Relaxed structures from a DFT study of Ti on Hf's site near the interface of amorphous HfO2 on amorphous SiO2

They can include metastable forms and reference structures, such as a clean host or a free molecule. Learned potentials proposed many of the starting structures, and made any amorphous part.

A periodic cell (Hf79O300Si70Ti, charge -3, net moment 1 μB), relaxed in HSE06:
450
Lattice="11 11 0 -11 11 0 0 0 24.3671" pbc="T T T"
Ti 3.762 10.966 0.023
O -3.966 14.678 0.028
Hf -2.959 7.377 0.118
Si 8.162 13.389 0.084
Hf -3.196 18.394 0.149
Si -3.005 13.364 0.152
Hf -7.806 10.775 0.272
O 0.703 8.972 0.47
O 1.184 14.355 0.482
O 0.766 19.665 0.461
O 1.195 3.332 0.635
O 7.283 12.15 0.623
Hf -6.702 7.656 0.876
O -3.93 12.224 0.923
O -1.688 13.817 1.015
O -1.617 2.862 1.086
Hf -0.43 15.692 1.084
Hf -0.369 4.723 1.203
Hf 4.268 7.667 1.158
O -4.794 8.011 1.221
Hf -0.294 21.265 1.187
O 4.998 9.807 1.334
O -9.543 11.309 1.296
O -2.283 5.781 1.414
O 6.182 7.346 1.415
O -2.294 16.807 1.351
O -2.106 19.824 1.365
O -2.095 8.585 1.508
Hf 7.156 10.291 1.495
Hf 0.145 10.593 1.503
O 2.165 11.13 1.528
Hf -3.612 10.07 1.567
O 4.308 12.27 1.694
O -7.688 9.297 1.855
O -7.086 11.849 1.897
Hf 2.416 13.226 1.938
O -1.846 11.111 1.984
O 9.173 11.228 2.068
Hf -8.78 13.148 2.125
O 0.629 16.936 2.248
O 0.592 5.954 2.436
O 3.401 17.782 2.449
O -6.771 14.268 2.472
O 3.351 6.457 2.556
O 3.057 8.823 2.57
O 4.091 14.594 2.564
Hf -5.303 12.892 2.663
O 0.281 12.395 2.772
Hf 3.847 10.605 2.946
O -5.18 10.764 2.887
O -3.603 13.977 2.898
O 7.426 14.036 2.907
O 0.13 20.131 2.905
O 0.224 9.103 3.013
O 6.015 11.253 3.048
Hf -1.684 12.911 3.049
Hf 5.595 13.243 3.021
Hf -3.186 15.979 3.019
O 0.3 1.775 3.102
Hf -1.693 1.947 3.132
Hf -3.081 5.007 3.132
O -1.231 15.181 3.139
Hf 1.567 18.675 3.193
O -1.174 4.192 3.283
O 7.446 9.306 3.319
O 1.488 14.527 3.32
O -3.363 9.267 3.45
Hf -1.77 19.394 3.397
O 1.861 3.694 3.452
Hf 1.706 7.651 3.46
Hf -1.593 8.313 3.483
Hf -7.339 10.453 3.508
O -5.02 5.507 3.575
O -5.097 16.368 3.615
Hf 3.87 4.897 3.667
Hf 3.964 16.248 3.716
O 2.822 12.258 3.826
O -8.425 12.047 3.983
O -2.777 17.716 4.113
O -2.735 6.709 4.233
Hf 0.363 16.01 4.253
Hf 0.395 5.02 4.426
O -2.759 11.66 4.355
O 8.246 11.677 4.405
O -0.166 18.146 4.366
O -8.296 8.799 4.46
O -0.159 7.071 4.568
O -5.523 12.62 4.645
O 2.146 17.066 4.583
O 2.187 5.968 4.774
O 4.525 10.042 4.793
Hf 6.559 10.277 4.845
Hf -4.372 10.269 4.862
O 5.503 12.864 4.931
Hf 1.282 13.046 4.897
Hf 1.14 2.013 5.066
O -0.919 13.385 5.052
O 2.181 8.647 5.182
O -6.382 10.236 5.231
O -0.987 2.392 5.253
O 3.856 14.968 5.329
O -3.363 15.459 5.347
O -1.717 20.1 5.32
O -3.385 4.472 5.406
O -4.858 8.307 5.429
O 6.168 8.293 5.437
O -1.522 9.083 5.41
Hf -4.449 17.327 5.438
Hf -4.401 6.357 5.535
O 0.374 11.242 5.486
O -7.038 14.88 5.452
O 4.526 17.387 5.532
O 4.52 6.35 5.618
O -10.697 11.213 5.747
O 1.26 14.939 5.762
O 1.305 3.864 5.892
O -0.84 16.33 5.947
Hf -1.659 11.347 6.027
Hf -6.88 8.417 6.146
Hf 4.139 8.427 6.124
Hf 9.203 11.378 6.108
O -0.816 5.292 6.157
Hf -1.161 18.325 6.207
Hf -6.489 13.147 6.33
Hf -1.11 7.312 6.398
Hf -1.939 14.647 6.43
Hf 4.406 13.351 6.509
Hf -1.998 3.659 6.561
Hf 2.7 16.168 6.604
Hf 2.826 5.199 6.66
Hf 1.136 9.812 6.653
O -3.599 10.652 6.683
O 7.307 10.697 6.696
O -8.5 12.633 6.669
O 2.417 12.739 6.65
O -2.999 6.786 7.037
O -3.002 17.745 6.983
O -2.501 12.822 7.112
O 0.443 19.08 7.14
O 3.012 9.835 7.215
O 8.378 12.862 7.189
O 0.522 7.976 7.34
Hf 0.83 21.116 7.293
O -8.218 9.736 7.389
O 3.128 18.049 7.423
O 4.942 11.607 7.476
O 3.229 7.041 7.57
O -1.024 10.255 7.647
O -6.031 11.544 7.559
O -4.986 13.822 7.587
O 5.946 13.95 7.739
O 9.818 10.36 7.807
O -5.915 8.745 7.91
O 5.138 8.76 7.897
O 3.486 3.689 8.021
O 0.072 14.019 8.012
O 3.464 14.802 7.956
O 1.202 16.581 8.005
O 0.034 3.018 8.092
O 1.323 5.471 8.11
O -5.228 5.808 8.224
Hf -4.097 11.925 8.213
Hf 6.786 12.015 8.229
O 5.705 5.717 8.323
O -2.126 15.314 8.326
O 1.173 11.069 8.361
Hf 1.872 2.29 8.522
O -2.218 4.248 8.505
Hf 1.675 12.976 8.617
O -10.07 11.485 8.76
Hf 1.693 18.459 8.802
Hf -3.257 6.02 8.941
Hf 4.037 10.406 8.902
Hf -3.228 17.01 8.893
Hf 1.769 7.338 8.998
Hf -6.936 10.373 8.963
Hf -0.192 4.635 9.236
O -1.255 6.527 9.195
Hf -5.775 14.88 9.197
Hf -0.167 15.631 9.165
Hf 4.872 7.406 9.311
Hf 5.084 15.068 9.309
O -1.253 17.5 9.28
Hf -6.073 7.412 9.389
Hf -0.585 10.601 9.512
O -7.62 12.307 9.536
O 3.409 12.344 9.507
O 3.195 8.669 9.624
O -4.849 10.424 9.574
O 6.114 10.487 9.575
O -2.498 12.049 9.636
O 0.432 19.963 9.584
O -7.793 8.535 9.688
O 8.447 12.145 9.675
O -4.034 7.609 9.846
O 6.941 7.592 9.794
O 0.5 8.847 9.826
Hf 10.108 10.851 9.771
O 3.773 16.859 9.99
O 3.412 6.138 10.056
O -4.986 13.138 10.091
O 5.977 13.227 10.148
O -3.987 15.512 10.14
O -4.111 4.644 10.25
O 1.4 3.526 10.337
O 1.438 14.656 10.274
O 0.31 12.183 10.39
O 1.069 17.335 10.493
O 0.879 6.155 10.573
O -1.874 9.3 10.613
Hf -2.975 13.787 10.596
Hf 7.972 13.926 10.606
O 9.069 9.296 10.65
O -1.144 14.65 10.828
O -1.161 3.721 10.913
Hf -0.665 7.597 10.933
Hf 7.052 9.361 10.947
O -6.956 14.736 10.944
Hf -0.602 18.686 10.876
Hf -3.862 9.387 10.961
O 4.008 14.693 11.09
O -0.169 0.919 11.222
O -5.839 8.399 11.323
O 5.133 8.366 11.275
O 3.933 10.643 11.306
O -7.06 10.651 11.299
Hf -6.795 12.737 11.414
Hf 4.278 12.703 11.409
Hf 2.581 16.109 11.45
Hf 2.538 5.074 11.469
Hf 0.345 13.622 11.745
Hf 0.265 2.656 11.918
O -2.109 6.599 11.943
O -1.996 17.644 11.937
Si 4.189 9.329 12.193
Si -6.789 9.362 12.228
O -3.683 10.862 12.224
O 7.308 10.862 12.182
O 2.403 12.9 12.302
O -8.597 12.966 12.412
O -3.076 13.366 12.476
O 7.907 13.398 12.466
O 0.318 7.82 12.61
O 0.343 18.954 12.572
O -5.543 12.618 12.922
O 0.984 15.287 12.947
O 0.927 4.412 13.02
O 3.471 5.878 13.025
O -3.75 8.23 12.999
O 7.254 8.201 12.979
O -8.054 8.738 13.021
O 2.923 8.671 12.959
O 5.469 12.59 12.969
Si -4 12.175 13.086
Si 7.024 12.171 13.071
O 3.411 16.916 13.083
Si -2.6 18.072 13.338
Si -2.657 7.051 13.36
O 5.193 9.722 13.439
O -5.807 9.785 13.479
O 0.254 12.729 13.541
Si 1.812 12.386 13.741
O 0.337 1.995 13.827
O -9.204 10.834 13.895
O 2.016 10.831 13.923
Si -9.173 12.422 13.866
Si 6.166 8.661 14.15
Si 0.051 18.618 14.105
O -3.357 5.862 14.188
Si 0.02 7.611 14.161
Si -4.85 8.686 14.153
O -1.387 15.147 14.236
O -3.286 16.883 14.183
O -1.585 7.794 14.329
Si 2.302 9.323 14.32
O -1.545 18.816 14.326
Si 4.321 6.038 14.367
O -5.667 7.33 14.39
O 5.363 7.299 14.434
Si -8.745 9.384 14.35
Si 0.201 15.556 14.377
Si 4.298 17.064 14.407
O -1.39 4.213 14.503
Si 0.214 4.607 14.494
O -3.587 11.908 14.629
O 7.478 11.886 14.6
O -5.917 15.618 14.598
O 5.032 15.629 14.644
O 0.41 17.132 14.588
O 0.388 6.181 14.776
O 0.947 8.69 14.915
O 2.648 13.165 14.865
O -8.156 12.945 14.983
O 0.988 19.605 14.958
Si -2.591 15.772 15.137
Si -2.682 4.851 15.262
O -3.97 9.363 15.326
O 7.071 9.362 15.298
O 3.391 9.274 15.505
O -7.696 9.466 15.573
O 3.435 6.266 15.717
Si 7.748 10.806 15.743
O -3.833 3.835 15.823
O 0.813 3.913 15.82
Si -3.404 10.835 15.794
O -3.769 14.84 15.764
O 0.655 14.855 15.758
O 3.538 17.352 15.83
Si -5.383 14.938 15.967
Si 5.539 14.865 15.984
O 9.33 10.857 16.159
O 4.858 13.401 16.2
Si 3.297 12.976 16.328
O -5.989 13.468 16.267
O -1.88 10.869 16.358
O -1.821 16.429 16.392
O -2.121 5.738 16.494
Si -7.504 12.954 16.451
O 0.442 1.428 16.754
O 2.983 11.486 16.829
O 0.209 12.445 16.83
Si 3.374 9.94 16.972
Si 1.001 2.941 17.08
Si -7.632 9.927 17.11
O -4.315 11.243 17.061
O 7.023 11.217 17.116
Si 0.82 13.947 17.078
Si 4.116 6.183 17.186
O -7.665 11.527 17.168
O -5.954 15.842 17.203
Si 4.336 17.19 17.239
Si 10.145 11.63 17.339
O 2.421 13.897 17.339
O 4.968 15.692 17.271
O 2.593 2.932 17.367
O -5.335 7.104 17.376
O 5.147 7.39 17.495
Si -1.058 11.678 17.503
O 4.822 9.975 17.583
O -6.216 9.531 17.723
O 2.418 9.058 17.913
Si -2.149 16.751 17.933
O -8.68 9.122 18.035
O -3.529 17.517 17.983
O -1.724 1.773 18.108
Si -2.028 5.76 18.098
Si -4.874 10.255 18.187
Si 6.213 10.365 18.203
O -1.941 12.855 18.207
O 2.96 6.413 18.292
O 0.265 3.43 18.434
O 0.082 14.499 18.419
O 3.326 17.627 18.41
O -3.885 9.009 18.469
O -0.972 17.66 18.514
O -0.413 21.582 18.49
O -2.212 4.253 18.605
O -0.684 6.482 18.604
Si 6.352 7.47 18.575
O 6.94 8.973 18.59
Si -4.452 7.505 18.668
O -0.628 10.687 18.707
O -3.212 6.543 18.796
O -2.349 15.39 18.767
Si -1.223 3.057 18.96
Si 2.61 7.858 18.99
Si -1.386 14.139 19.037
Si 2.593 18.91 19.093
O -5.13 11.092 19.524
O 6.019 11.258 19.512
O 1.21 18.374 19.636
O 1.251 7.71 19.777
Si -0.36 18.247 19.876
O 5.913 6.973 20.046
Si -0.262 7.263 19.958
Si 10.041 10.288 19.993
O -5.238 7.313 20.051
O 3.733 8.315 20.051
O 8.556 10.86 20.137
O -1.099 8.623 20.238
Si -1.139 10.232 20.188
O -0.968 19.701 20.216
O -7.521 8.474 20.341
O -2.672 10.675 20.419
O -1.265 2.88 20.567
Si 7.149 11.461 20.642
O -1.403 13.861 20.638
Si -4.063 11.428 20.679
O -3.849 13.011 20.713
O 7.282 13.05 20.83
Si 4.728 7.498 21.045
O 0 0.034 21.067
Si -6.365 7.654 21.141
O -0.685 17.244 21.099
O -0.389 6.27 21.225
O -0.268 10.964 21.329
Si -2.553 2.891 21.553
O 3.895 6.246 21.641
Si -2.728 13.788 21.578
O 3.93 17.321 21.697
O -3.177 4.344 21.863
O -3.334 15.23 21.908
O 6.727 10.747 21.978
O 5.336 8.498 22.131
O -4.719 10.979 22.066
O -5.616 8.514 22.301
O 1.082 12.992 22.414
O 0.913 18.622 22.475
O 0.974 1.929 22.649
Si -10.581 11.395 22.579
O 5.238 15.26 22.616
O 1.184 7.654 22.724
Si 0.533 11.459 22.65
O 2.632 15.192 22.74
Si -0.472 17.705 22.652
Si -0.189 6.752 22.773
O 1.787 10.379 22.794
O -5.902 15.25 22.782
O 2.546 4.178 22.855
Si 3.813 5.245 22.929
O -9.297 10.335 22.936
Si 3.925 16.181 22.859
O -2.176 2.199 22.966
Si 5.748 9.885 22.958
O -2.516 13.004 22.995
Si -4.25 4.623 23.059
Si -4.926 9.764 23.077
Si -4.367 15.611 23.103
O -1.497 7.562 23.207
O -1.68 18.568 23.198
Si 1.965 13.891 23.445
O -4.186 17.155 23.355
Si 1.556 19.7 23.449
O -4.15 6.147 23.488
Si 1.942 2.865 23.581
Si 1.694 8.92 23.601
O 10.364 10.985 23.696
O -0.246 16.451 23.652
O -0.093 5.502 23.805
O -7.871 8.611 23.792
O -3.544 9.385 23.838
O 6.946 9.294 24.029
O 3.231 8.899 24.121
O -0.227 11.413 24.051
O 3.043 12.893 24.119
O -7.96 12.833 24.183
O 3.835 6.136 24.253
O -5.876 10.278 24.276
O 7.134 14.653 24.31
O 4.001 16.953 24.267

A periodic cell (Hf79O300Si70Ti, charge -4, net moment 2 μB), relaxed in HSE06:
450
Lattice="11 11 0 -11 11 0 0 0 24.3671" pbc="T T T"
Ti 3.796 10.899 0.04
O -3.892 14.864 0.043
Hf -2.993 7.39 0.142
Si 8.176 13.397 0.09
Si -3.029 13.446 0.153
Hf -7.791 10.774 0.284
O 0.771 19.657 0.393
O 0.716 8.978 0.545
O 1.185 14.362 0.467
O 1.191 3.348 0.637
O 7.309 12.158 0.638
Hf -6.724 7.627 0.895
O -3.988 12.335 0.909
O -1.683 13.848 0.968
O -1.606 2.874 1.095
Hf -0.372 15.704 1.058
O -2.112 16.925 1.105
Hf -0.385 4.729 1.219
Hf 4.347 7.575 1.195
O -4.825 7.979 1.202
Hf -0.284 21.228 1.179
O -9.544 11.287 1.32
O -2.091 19.821 1.313
O -2.298 5.794 1.426
O 6.376 6.788 1.435
O -2.112 8.618 1.512
O 5.152 9.556 1.507
Hf 7.184 10.286 1.495
Hf 0.135 10.643 1.524
Hf -3.586 10.148 1.568
O 2.12 11.195 1.559
O 4.354 12.199 1.74
O -7.657 9.3 1.851
O -1.888 11.194 1.943
O -7.097 11.858 1.909
Hf 2.486 13.235 1.909
O 9.204 11.225 2.052
Hf -8.791 13.145 2.123
O 0.654 16.951 2.253
O 0.58 5.977 2.444
Hf -3.546 16.249 2.428
O 3.023 8.814 2.53
O -6.829 14.266 2.466
O 3.382 17.768 2.478
O 3.362 6.458 2.566
O 4.132 14.572 2.564
Hf -5.312 12.946 2.684
O 0.2 12.418 2.849
O -3.697 14.167 2.797
Hf 3.858 10.566 2.942
O -5.177 10.813 2.875
O 7.452 14.025 2.918
O 0.107 20.048 2.875
O 0.19 9.147 3.046
Hf -1.729 13.059 3.04
Hf 5.627 13.207 3.023
O -1.247 15.223 3.009
O 0.298 1.786 3.109
Hf -1.689 1.928 3.126
Hf -3.099 5.003 3.138
O 6.08 11.226 3.084
Hf 1.553 18.622 3.242
O -1.18 4.207 3.294
O 7.46 9.212 3.266
O 1.512 14.542 3.3
Hf -1.782 19.259 3.346
Hf 1.677 7.687 3.446
O -3.37 9.317 3.445
O 1.831 3.705 3.462
Hf -1.619 8.334 3.482
Hf -7.358 10.463 3.503
O -5.041 5.495 3.569
O -5.2 16.285 3.645
Hf 3.78 4.869 3.693
Hf 3.936 16.216 3.727
O 2.822 12.244 3.841
O -2.904 17.538 3.881
O -8.431 12.065 3.995
O -2.766 6.729 4.212
Hf 0.262 15.969 4.226
O -2.807 11.747 4.337
Hf 0.367 5.053 4.44
O 8.29 11.614 4.391
O -0.221 18.093 4.379
O -8.315 8.81 4.47
O -0.19 7.097 4.578
O 2.097 17.045 4.609
O -5.519 12.641 4.672
O 2.159 5.987 4.781
O 4.566 10.009 4.792
Hf 6.614 10.157 4.833
Hf -4.395 10.319 4.846
Hf 1.254 13.046 4.839
O 5.494 12.928 4.931
O -0.979 13.475 5.036
Hf 1.13 2.039 5.065
O 2.178 8.668 5.165
O -6.402 10.251 5.22
O -1.011 2.403 5.261
O -1.797 19.975 5.266
O -3.396 4.494 5.396
O 6.165 8.227 5.438
O -4.871 8.338 5.414
O -1.562 9.106 5.411
O 3.81 14.981 5.352
Hf -4.454 17.206 5.369
Hf -4.421 6.39 5.504
O 0.339 11.271 5.488
O -7.101 14.85 5.468
O 4.514 17.41 5.505
O 4.5 6.313 5.638
O -10.723 11.226 5.716
O 1.197 14.927 5.751
O 1.27 3.884 5.901
O -3.625 15.427 5.869
O -0.933 16.323 5.934
Hf -1.685 11.372 5.997
Hf -6.892 8.421 6.139
Hf 4.155 8.399 6.122
Hf 9.183 11.424 6.124
O -0.84 5.324 6.17
Hf -1.148 18.327 6.261
Hf -1.136 7.348 6.407
Hf -6.502 13.141 6.354
Hf -2.017 3.688 6.55
Hf 4.373 13.348 6.493
Hf -1.99 14.655 6.517
Hf 1.134 9.838 6.638
O 2.389 12.735 6.636
Hf 2.62 16.161 6.596
Hf 2.811 5.206 6.675
O -3.619 10.67 6.668
O 7.306 10.698 6.689
O -8.528 12.627 6.683
O -3.029 6.797 7.034
O -2.99 17.808 6.982
O 0.465 19.126 7.141
O 3.009 9.829 7.203
O -2.493 12.803 7.15
O 8.336 12.894 7.183
O 0.51 8.006 7.334
Hf -10.155 10.158 7.264
O -8.217 9.74 7.394
O 3.096 18.044 7.407
O 4.921 11.607 7.47
O 3.209 7.049 7.577
O -1.04 10.284 7.634
O -6.047 11.513 7.555
O -5.03 13.773 7.657
O 5.902 13.954 7.737
O 9.824 10.352 7.781
O -5.928 8.726 7.914
O 5.128 8.755 7.903
O 3.459 3.697 8.038
O 3.4 14.785 7.971
O 1.139 16.609 7.995
O 0.023 3.022 8.102
O 1.298 5.488 8.116
O 0.07 14.041 8.062
O -5.257 5.805 8.242
Hf -4.107 11.909 8.223
Hf 6.754 12.016 8.22
O 5.663 5.72 8.365
O 1.173 11.078 8.361
O -2.122 15.293 8.44
Hf 1.862 2.299 8.537
O -2.23 4.256 8.5
Hf 1.685 12.999 8.59
O -10.083 11.49 8.759
Hf -3.259 17.016 8.846
Hf 1.68 18.475 8.799
Hf -3.281 6.017 8.933
Hf 4.011 10.406 8.89
Hf 1.752 7.353 8.999
Hf -6.946 10.372 8.966
Hf -0.212 4.645 9.237
O -1.28 6.539 9.195
Hf -5.794 14.878 9.229
Hf -0.173 15.649 9.221
Hf 4.857 7.408 9.323
Hf 5.055 15.066 9.301
O -1.276 17.521 9.278
Hf -6.087 7.409 9.4
Hf -0.595 10.614 9.499
O -7.628 12.307 9.543
O 3.399 12.341 9.517
O 3.179 8.678 9.631
O -4.859 10.414 9.576
O 6.095 10.486 9.572
O -2.519 12.057 9.649
O 0.419 19.97 9.605
O -7.804 8.535 9.695
O 8.434 12.135 9.658
O 6.932 7.583 9.802
O 0.483 8.855 9.824
Hf 10.102 10.838 9.756
O -4.046 7.601 9.86
O 3.747 16.86 9.992
O 3.381 6.153 10.068
O 5.967 13.219 10.142
O -4.017 15.52 10.148
O -4.125 4.631 10.243
O -5.007 13.138 10.152
O 1.382 3.534 10.342
O 1.44 14.661 10.304
O 0.293 12.175 10.409
O 1.047 17.329 10.494
O 0.851 6.163 10.578
O -1.889 9.308 10.605
O 9.053 9.295 10.646
Hf -2.972 13.817 10.585
Hf 7.957 13.913 10.599
O -1.178 3.719 10.912
Hf -0.681 7.608 10.931
Hf 7.037 9.359 10.937
O -1.137 14.658 10.887
Hf -0.619 18.687 10.879
Hf -3.869 9.387 10.964
O -6.983 14.739 10.964
O 4.005 14.694 11.101
O -0.192 0.918 11.21
O -5.847 8.396 11.334
O 5.123 8.367 11.289
O 3.923 10.644 11.326
O -7.06 10.654 11.309
Hf -6.786 12.737 11.424
Hf 4.274 12.699 11.409
Hf 2.515 5.08 11.473
Hf 2.575 16.107 11.46
Hf 0.351 13.606 11.76
Hf 0.249 2.65 11.911
O -2.105 6.599 11.961
O -1.994 17.639 11.956
Si 4.184 9.331 12.208
Si -6.792 9.364 12.236
O 7.295 10.85 12.189
O -3.699 10.864 12.226
O 2.408 12.891 12.317
O -8.615 12.953 12.405
O -3.092 13.378 12.466
O 7.904 13.381 12.463
O 0.303 7.859 12.609
O 0.335 18.958 12.578
O 0.923 4.409 13.013
O 3.458 5.881 13.027
O -3.748 8.235 13.005
O 7.25 8.195 12.989
O -8.061 8.743 13.023
O 2.922 8.668 12.981
O -5.554 12.616 12.954
O 5.465 12.589 12.974
O 0.996 15.281 12.964
Si -4.003 12.186 13.082
Si 7.016 12.16 13.075
O 3.417 16.919 13.092
Si -2.655 7.059 13.372
Si -2.602 18.071 13.35
O 5.187 9.721 13.458
O -5.812 9.786 13.489
O 0.266 12.726 13.567
O 0.322 1.996 13.823
Si 1.823 12.385 13.76
O -9.226 10.832 13.91
Si -9.189 12.42 13.86
O 2.034 10.833 13.958
Si 0.045 18.617 14.109
O -3.355 5.874 14.206
Si 0.019 7.628 14.158
Si -4.846 8.693 14.158
Si 6.162 8.656 14.156
O -1.381 15.131 14.244
O -3.282 16.878 14.196
O -1.586 7.805 14.344
Si 2.311 9.322 14.345
O -1.549 18.82 14.34
Si 4.313 6.036 14.364
O -5.659 7.335 14.398
O 5.357 7.293 14.438
Si -8.751 9.383 14.354
Si 0.205 15.552 14.384
Si 4.31 17.065 14.411
O -1.389 4.219 14.493
Si 0.213 4.614 14.485
O -3.554 11.915 14.618
O 7.464 11.875 14.61
O -5.921 15.617 14.591
O 5.047 15.631 14.647
O 0.398 17.13 14.591
O 0.389 6.189 14.755
O 0.95 8.691 14.93
O 2.665 13.167 14.877
O -8.17 12.949 14.975
O 0.991 19.595 14.968
Si -2.59 15.757 15.137
Si -2.672 4.854 15.265
O -3.959 9.376 15.325
O 7.064 9.352 15.31
O 3.397 9.263 15.534
O -7.688 9.469 15.565
O 3.423 6.257 15.713
O -3.816 3.83 15.821
O 0.809 3.928 15.817
Si -3.376 10.846 15.785
Si 7.735 10.797 15.757
O -3.775 14.831 15.761
O 0.67 14.863 15.769
O 3.558 17.349 15.839
Si -5.389 14.933 15.958
Si 5.558 14.864 15.984
O 9.319 10.851 16.166
O 4.878 13.401 16.205
Si 3.318 12.973 16.337
O -5.996 13.463 16.252
O -1.852 10.87 16.355
Si -7.511 12.957 16.439
O -1.818 16.401 16.398
O -2.103 5.731 16.501
O 0.435 1.438 16.731
O 3.008 11.484 16.842
O 0.238 12.447 16.828
Si 3.377 9.933 17
Si 0.995 2.947 17.07
Si -7.606 9.935 17.098
O 7.01 11.195 17.135
O -4.282 11.264 17.053
Si 0.846 13.949 17.083
Si 4.103 6.173 17.181
O -7.663 11.532 17.16
O -5.969 15.83 17.197
Si 4.373 17.193 17.238
Si 10.15 11.63 17.329
O 2.446 13.9 17.346
O 5.003 15.695 17.274
O 2.587 2.934 17.358
O -5.299 7.112 17.364
O 5.14 7.375 17.486
Si -1.028 11.678 17.502
O 4.814 9.957 17.638
O -6.181 9.55 17.699
O 2.404 9.056 17.93
Si -2.15 16.737 17.932
O -8.642 9.125 18.028
O -3.551 17.466 17.977
O -1.723 1.768 18.1
Si -2.017 5.753 18.105
Si -4.838 10.266 18.171
Si 6.221 10.332 18.233
O -1.909 12.857 18.205
O 2.947 6.406 18.285
O 0.26 3.425 18.429
O -3.848 9.019 18.448
O 0.115 14.495 18.43
O 3.38 17.632 18.418
O -0.991 17.687 18.481
O -0.369 21.591 18.474
O -2.215 4.246 18.608
O -0.671 6.466 18.616
Si 6.344 7.436 18.571
O 6.952 8.931 18.582
Si -4.425 7.52 18.661
O -0.586 10.692 18.706
O -3.195 6.546 18.801
O -2.311 15.387 18.791
Si -1.226 3.048 18.959
Si 2.605 7.846 18.999
Si -1.351 14.132 19.047
Si 2.629 18.912 19.082
O -5.085 11.091 19.515
O 6.045 11.197 19.562
O 1.234 18.358 19.561
O 1.256 7.688 19.802
Si -0.329 18.246 19.83
O 5.896 6.935 20.036
Si -0.263 7.256 19.972
O -5.218 7.352 20.041
O 3.735 8.294 20.049
Si 10.086 10.289 19.976
O 8.599 10.853 20.094
O -1.093 8.625 20.221
Si -1.086 10.236 20.192
O -0.913 19.702 20.199
O -7.512 8.481 20.344
O -2.61 10.716 20.423
O -1.268 2.863 20.563
O -1.37 13.838 20.647
Si -4.019 11.443 20.665
Si 7.197 11.403 20.673
O -3.829 13.032 20.68
O 7.295 12.995 20.867
O -0.602 17.218 21.041
O 0.032 0.04 21.057
Si 4.734 7.491 21.051
Si -6.341 7.675 21.142
O -0.417 6.275 21.241
O -0.176 10.922 21.33
Si -2.549 2.871 21.561
Si -2.716 13.801 21.561
O 3.896 6.251 21.675
O 3.969 17.335 21.696
O -3.186 4.322 21.846
O -3.283 15.262 21.865
O 6.872 10.636 22.005
O -4.672 10.997 22.049
O 5.359 8.505 22.098
O -5.596 8.549 22.29
O 1.179 12.931 22.432
O 1.015 18.629 22.4
O 0.985 1.938 22.647
Si -10.556 11.398 22.575
O 5.241 15.258 22.615
Si -0.345 17.681 22.586
Si 0.613 11.405 22.673
O -5.836 15.248 22.728
O 2.625 15.21 22.695
Si -0.227 6.748 22.795
O 1.152 7.626 22.783
Si 3.927 16.18 22.847
O 2.586 4.162 22.859
Si 3.86 5.215 22.934
O 1.841 10.303 22.864
O -9.259 10.35 22.918
O -2.148 2.207 22.979
Si 5.746 9.893 22.958
O -2.584 13.045 22.997
Si -4.321 15.696 23.032
Si -4.246 4.62 23.052
Si -4.915 9.799 23.073
O -1.565 18.582 23.077
O -1.527 7.568 23.226
O -4.156 17.256 23.176
Si 1.6 19.71 23.41
O -4.139 6.147 23.468
Si 2.007 13.903 23.451
Si 1.944 2.87 23.591
O -0.118 16.452 23.59
Si 1.72 8.849 23.691
O 10.391 10.976 23.687
O -0.14 5.482 23.808
O -7.835 8.624 23.793
O -3.551 9.414 23.863
O -0.211 11.392 24.037
O 6.922 9.209 24.062
O 3.248 8.676 24.184
O -5.87 10.356 24.242
O -7.974 12.836 24.21
O 3.111 13.009 24.19
O 3.946 6.029 24.3
O 7.15 14.66 24.307
O 3.979 16.938 24.264
Hf -3.063 18.432 24.338
